Relaxed surfaces of AsP31Al32 (P-43m)

Miller indices refer to the conventional cell with roughly a = 11.0 Å. A slab's termination, or an adsorbate's site, needn't be the most stable one. Unless it was free, the lattice is the bulk crystal's, which may come from another functional.

A (110) slab (64 Al, 2 As and 62 P atoms), relaxed in r2SCAN with the first 64 atoms held:
128
Lattice="10.9695 0 0 0 15.5132 0 0 0 27.5013" pbc="T T F"
Al 1.404 0 10.799
Al 6.854 0 10.846
P 2.753 1.947 10.839
P 8.216 1.946 10.837
Al 1.371 3.88 10.844
Al 6.851 3.883 10.843
P 2.743 5.818 10.846
P 8.226 5.818 10.846
Al 6.856 7.757 10.846
P 2.743 9.695 10.846
P 8.226 9.695 10.846
Al 1.371 11.634 10.844
Al 6.851 11.63 10.843
P 2.753 13.566 10.839
P 8.216 13.567 10.837
Al 1.372 7.757 10.853
As 0 0 12.785
P 5.485 0 12.785
Al 4.115 1.939 12.785
Al 9.565 1.986 12.785
P 0.001 3.893 12.785
P 5.484 3.879 12.785
Al 4.114 5.818 12.785
Al 9.597 5.825 12.785
P 0 7.757 12.785
P 5.485 7.757 12.785
Al 4.114 9.696 12.785
Al 9.597 9.688 12.785
P 0.001 11.62 12.785
P 5.484 11.634 12.785
Al 9.565 13.527 12.785
Al 4.115 13.574 12.785
Al 6.854 0 14.724
P 2.753 1.947 14.731
P 8.216 1.946 14.732
Al 1.371 3.88 14.725
Al 6.851 3.883 14.727
P 2.743 5.818 14.723
P 8.226 5.818 14.724
Al 1.372 7.757 14.717
Al 6.856 7.757 14.724
P 2.743 9.695 14.723
P 8.226 9.695 14.724
Al 1.371 11.634 14.725
Al 6.851 11.63 14.727
P 2.753 13.566 14.731
P 8.216 13.567 14.732
Al 1.404 0 14.771
P -0.001 7.757 16.648
P -0.001 0 16.678
P 5.485 0 16.664
Al 4.119 1.942 16.667
Al 9.598 1.94 16.664
P 0 3.878 16.663
P 5.485 3.878 16.663
Al 4.119 5.815 16.659
Al 9.598 5.816 16.662
P 5.485 7.757 16.662
Al 4.119 9.699 16.659
Al 9.598 9.697 16.662
P 0 11.635 16.663
P 5.485 11.635 16.663
Al 4.119 13.571 16.667
Al 9.598 13.573 16.664
P 2.857 1.942 6.812
P 8.338 1.94 6.815
P 2.85 5.82 6.816
P 8.343 5.82 6.816
P 2.85 9.694 6.816
P 8.343 9.694 6.816
P 2.857 13.571 6.812
P 8.338 13.573 6.815
Al 1.742 0 7.389
Al 7.225 0 7.406
Al 1.74 3.879 7.406
Al 7.228 3.882 7.405
Al 1.735 7.757 7.409
Al 7.226 7.757 7.408
Al 1.74 11.635 7.406
Al 7.228 11.632 7.405
Al 4.083 1.945 8.834
Al 9.561 1.941 8.838
Al 4.074 5.82 8.839
Al 9.561 5.818 8.842
Al 4.074 9.693 8.839
Al 9.561 9.695 8.842
Al 4.083 13.568 8.834
Al 9.561 13.573 8.838
P 5.451 0 8.915
P 10.937 0 8.894
P 5.452 3.885 8.911
P 10.936 3.879 8.917
P 5.451 7.757 8.916
P 10.936 7.757 8.924
P 5.452 11.628 8.911
P 10.936 11.635 8.917
P 2.709 1.938 18.593
P 8.192 1.938 18.591
P 2.709 5.815 18.583
P 8.194 5.816 18.588
P 2.709 9.698 18.583
P 8.194 9.697 18.588
P 2.709 13.575 18.593
P 8.192 13.575 18.591
Al 1.332 0 18.681
Al 6.817 0 18.668
Al 1.333 3.876 18.668
Al 6.819 3.879 18.666
Al 1.338 7.757 18.651
Al 6.819 7.757 18.669
Al 1.333 11.637 18.668
Al 6.819 11.635 18.666
Al 4.483 1.941 20.102
Al 9.965 1.929 20.1
Al 4.48 5.817 20.095
Al 9.948 5.781 20.121
Al 4.48 9.697 20.095
Al 9.948 9.732 20.121
Al 4.483 13.572 20.102
Al 9.965 13.584 20.1
P 0.11 0 20.705
P 5.595 0 20.692
P 0.115 3.856 20.694
P 5.597 3.88 20.69
P 5.591 7.757 20.688
P 5.597 11.633 20.69
P 0.115 11.657 20.694
As 0.151 7.757 20.819

A (110) slab (64 Al, 2 As and 62 P atoms), relaxed in r2SCAN with the first 64 atoms held:
128
Lattice="10.9695 0 0 0 15.5132 0 0 0 27.5561" pbc="T T F"
As 0 0 10.853
P 5.485 0 10.853
Al 4.115 1.939 10.853
Al 9.565 1.986 10.853
P 0.001 3.893 10.853
P 5.484 3.879 10.853
Al 4.114 5.818 10.853
Al 9.597 5.825 10.853
P 0 7.757 10.853
P 5.485 7.757 10.853
Al 4.114 9.696 10.853
Al 9.597 9.688 10.853
P 0.001 11.62 10.853
P 5.484 11.634 10.853
Al 9.565 13.527 10.853
Al 4.115 13.574 10.853
Al 1.404 0 12.84
Al 6.854 0 12.793
P 2.753 1.947 12.8
P 8.216 1.946 12.801
Al 1.371 3.88 12.794
Al 6.851 3.883 12.795
P 2.743 5.818 12.792
P 8.226 5.818 12.792
Al 1.372 7.757 12.785
Al 6.856 7.757 12.793
P 2.743 9.695 12.792
P 8.226 9.695 12.792
Al 1.371 11.634 12.794
Al 6.851 11.63 12.795
P 2.753 13.566 12.8
P 8.216 13.567 12.801
P -0.001 0 14.747
P 5.485 0 14.733
Al 4.119 1.942 14.736
Al 9.598 1.94 14.733
P 0 3.878 14.732
P 5.485 3.878 14.732
Al 4.119 5.815 14.727
Al 9.598 5.816 14.731
P -0.001 7.757 14.717
P 5.485 7.757 14.731
Al 4.119 9.699 14.727
Al 9.598 9.697 14.731
P 0 11.635 14.732
P 5.485 11.635 14.732
Al 4.119 13.571 14.736
Al 9.598 13.573 14.733
Al 1.404 7.757 16.624
Al 1.372 0 16.678
Al 6.856 0 16.671
P 2.743 1.939 16.672
P 8.226 1.938 16.671
Al 1.371 3.877 16.67
Al 6.851 3.874 16.668
P 2.753 5.809 16.664
P 8.216 5.81 16.663
Al 6.854 7.757 16.671
P 2.753 9.704 16.664
P 8.216 9.703 16.663
Al 1.371 11.636 16.67
Al 6.851 11.639 16.668
P 2.743 13.574 16.672
P 8.226 13.575 16.671
P 0.105 0 6.795
P 5.605 0 6.824
P 0.116 3.878 6.829
P 5.605 3.889 6.814
P 0.116 7.757 6.827
P 5.601 7.757 6.825
P 0.116 11.635 6.829
P 5.605 11.624 6.814
Al 4.501 1.948 7.411
Al 9.974 1.938 7.422
Al 4.485 5.82 7.416
Al 9.974 5.817 7.423
Al 4.485 9.693 7.416
Al 9.974 9.696 7.423
Al 4.501 13.565 7.411
Al 9.974 13.575 7.422
Al 1.369 0 8.79
Al 1.338 3.879 8.849
Al 6.815 3.886 8.843
Al 6.819 7.757 8.849
Al 1.338 11.634 8.849
Al 6.815 11.627 8.843
Al 6.82 0 8.851
P 2.724 1.946 8.914
P 8.184 1.947 8.916
P 2.711 5.818 8.926
P 8.195 5.82 8.926
Al 1.336 7.757 8.85
P 2.711 9.695 8.926
P 8.195 9.693 8.926
P 2.724 13.567 8.914
P 8.184 13.566 8.916
P 5.452 0 18.598
P 10.938 0 18.606
P 5.45 3.872 18.592
P 10.941 3.866 18.604
P 5.453 7.757 18.596
As 10.94 7.757 18.62
P 5.45 11.641 18.592
P 10.941 11.647 18.604
Al 4.076 1.936 18.675
Al 9.562 1.934 18.677
Al 4.085 5.814 18.671
Al 9.526 5.771 18.682
Al 4.085 9.699 18.671
Al 9.526 9.742 18.682
Al 4.076 13.577 18.675
Al 9.562 13.579 18.677
Al 1.744 0 20.111
Al 7.226 0 20.106
Al 1.75 3.879 20.112
Al 7.21 3.869 20.115
Al 7.225 7.757 20.107
Al 1.75 11.634 20.112
Al 7.21 11.644 20.115
Al 1.806 7.757 20.163
P 2.86 1.937 20.701
P 8.338 1.937 20.7
P 2.899 5.797 20.715
P 8.317 5.806 20.711
P 2.899 9.716 20.715
P 8.317 9.707 20.711
P 2.86 13.576 20.701
P 8.338 13.576 20.7
